Relaxed structures from a DFT study of atomic N adsorbed on Si-terminated tetragonal MoSi2(112)

They can include metastable forms and reference structures, such as a clean host or a free molecule. Learned potentials proposed many of the starting structures, and made any amorphous part.

A slab (Mo24NSi60), relaxed in rev-vdW-DF2 with the first 48 atoms held:
85
Lattice="12.8556 0 0 -3.222 9.6417 0 0 0 22.5" pbc="T T F"
Si 3.178 3.18 6
Si 9.606 3.18 6
Si -0.039 6.394 6
Si 6.389 6.394 6
Si 3.172 9.608 6
Si 9.6 9.608 6
Si 5.609 2.397 6.673
Si 12.036 2.397 6.673
Si 2.392 5.611 6.673
Si 8.82 5.611 6.673
Si -0.825 8.825 6.673
Si 5.603 8.825 6.673
Mo 1.581 1.583 7.321
Mo 8.009 1.583 7.321
Mo 4.793 4.797 7.321
Mo 11.22 4.797 7.321
Mo 1.576 8.011 7.321
Mo 8.004 8.011 7.321
Si 3.982 0.769 7.968
Si 10.41 0.769 7.968
Si 0.765 3.983 7.968
Si 7.193 3.983 7.968
Si 3.977 7.197 7.968
Si 10.404 7.197 7.968
Si 3.196 3.199 8.641
Si 9.624 3.199 8.641
Si -0.02 6.413 8.641
Si 6.407 6.413 8.641
Si 3.191 9.627 8.641
Si 9.619 9.627 8.641
Mo 5.597 2.385 9.289
Mo 12.024 2.385 9.289
Mo 2.38 5.599 9.289
Mo 8.808 5.599 9.289
Mo -0.836 8.813 9.289
Mo 5.591 8.813 9.289
Si 1.57 1.571 9.937
Si 7.997 1.571 9.937
Si 4.781 4.785 9.937
Si 11.209 4.785 9.937
Si 1.564 7.999 9.937
Si 7.992 7.999 9.937
Si 4 0.787 10.609
Si 10.428 0.787 10.609
Si 0.784 4.001 10.609
Si 7.212 4.001 10.609
Si 3.995 7.215 10.609
Si 10.423 7.215 10.609
Mo 3.196 3.201 11.295
Mo 9.609 3.187 11.26
Mo -0.033 6.403 11.265
Mo 6.393 6.402 11.269
Mo 3.184 9.615 11.282
Mo 9.613 9.623 11.268
Si 8.823 5.611 11.849
Si -0.817 8.821 11.849
Si 5.608 2.397 11.88
Si 12.043 2.395 11.855
Si 2.385 5.619 11.86
Si 5.609 8.818 11.854
Si 8.036 1.585 12.645
Si 1.554 1.581 12.726
Si 4.816 4.838 12.662
Si 11.194 4.799 12.725
Si 1.561 8.036 12.697
Si 7.999 8.017 12.73
Mo 4.024 0.811 13.18
Mo 10.444 0.813 13.174
Mo 0.787 4.03 13.176
Mo 7.231 4.019 13.169
Mo -2.414 7.228 13.168
Mo 4.004 7.243 13.173
Si 6.405 -0.001 13.889
Si 12.792 0.011 13.873
Si 9.556 3.204 13.858
Si 3.059 3.298 13.874
Si -0.075 6.447 13.858
Si 6.375 6.415 13.864
Si 11.91 2.634 14.349
Si 8.773 5.752 14.331
Si 5.611 8.917 14.339
Si -0.916 8.977 14.332
Si 5.802 2.367 14.437
Si 2.236 5.886 14.357
N 4.109 2.322 14.814

A slab (Mo24NSi60), relaxed in rev-vdW-DF2 with the first 48 atoms held:
85
Lattice="12.8556 0 0 -3.222 9.6417 0 0 0 22.5" pbc="T T F"
Si 3.178 3.18 6
Si 9.606 3.18 6
Si -0.039 6.394 6
Si 6.389 6.394 6
Si 3.172 9.608 6
Si 9.6 9.608 6
Si 5.609 2.397 6.673
Si 12.036 2.397 6.673
Si 2.392 5.611 6.673
Si 8.82 5.611 6.673
Si -0.825 8.825 6.673
Si 5.603 8.825 6.673
Mo 1.581 1.583 7.321
Mo 8.009 1.583 7.321
Mo 4.793 4.797 7.321
Mo 11.22 4.797 7.321
Mo 1.576 8.011 7.321
Mo 8.004 8.011 7.321
Si 3.982 0.769 7.968
Si 10.41 0.769 7.968
Si 0.765 3.983 7.968
Si 7.193 3.983 7.968
Si 3.977 7.197 7.968
Si 10.404 7.197 7.968
Si 3.196 3.199 8.641
Si 9.624 3.199 8.641
Si -0.02 6.413 8.641
Si 6.407 6.413 8.641
Si 3.191 9.627 8.641
Si 9.619 9.627 8.641
Mo 5.597 2.385 9.289
Mo 12.024 2.385 9.289
Mo 2.38 5.599 9.289
Mo 8.808 5.599 9.289
Mo -0.836 8.813 9.289
Mo 5.591 8.813 9.289
Si 1.57 1.571 9.937
Si 7.997 1.571 9.937
Si 4.781 4.785 9.937
Si 11.209 4.785 9.937
Si 1.564 7.999 9.937
Si 7.992 7.999 9.937
Si 4 0.787 10.609
Si 10.428 0.787 10.609
Si 0.784 4.001 10.609
Si 7.212 4.001 10.609
Si 3.995 7.215 10.609
Si 10.423 7.215 10.609
Mo 6.407 6.41 11.245
Mo 9.607 9.614 11.25
Mo 3.18 3.184 11.265
Mo 9.609 3.188 11.257
Mo -0.022 6.402 11.275
Mo 3.175 9.616 11.272
Si 12.007 2.428 11.846
Si 8.842 5.615 11.847
Si -0.823 8.819 11.848
Si 5.627 8.826 11.845
Si 5.616 2.366 11.877
Si 2.372 5.611 11.878
Si 1.549 1.526 12.537
Si 4.87 4.869 12.476
Si 1.604 7.973 12.731
Si 7.978 1.601 12.785
Si 11.203 4.782 12.791
Si 7.99 8.016 12.782
Mo 4.009 0.838 13.212
Mo 10.448 0.809 13.159
Mo 0.827 4.013 13.207
Mo 7.216 4.042 13.164
Mo -2.411 7.233 13.165
Mo 4.037 7.219 13.168
Si 9.618 3.185 13.863
Si -0.007 6.31 13.897
Si 6.379 6.434 13.863
Si 3.104 9.617 13.9
Si 9.642 9.556 13.863
Si 2.775 2.78 14.157
Si -0.561 2.243 14.299
Si 8.784 5.74 14.311
Si -0.491 8.631 14.301
Si 5.463 9.088 14.291
Si 5.29 2.982 14.357
Si 2.974 5.306 14.37
N 3.85 3.861 15.048
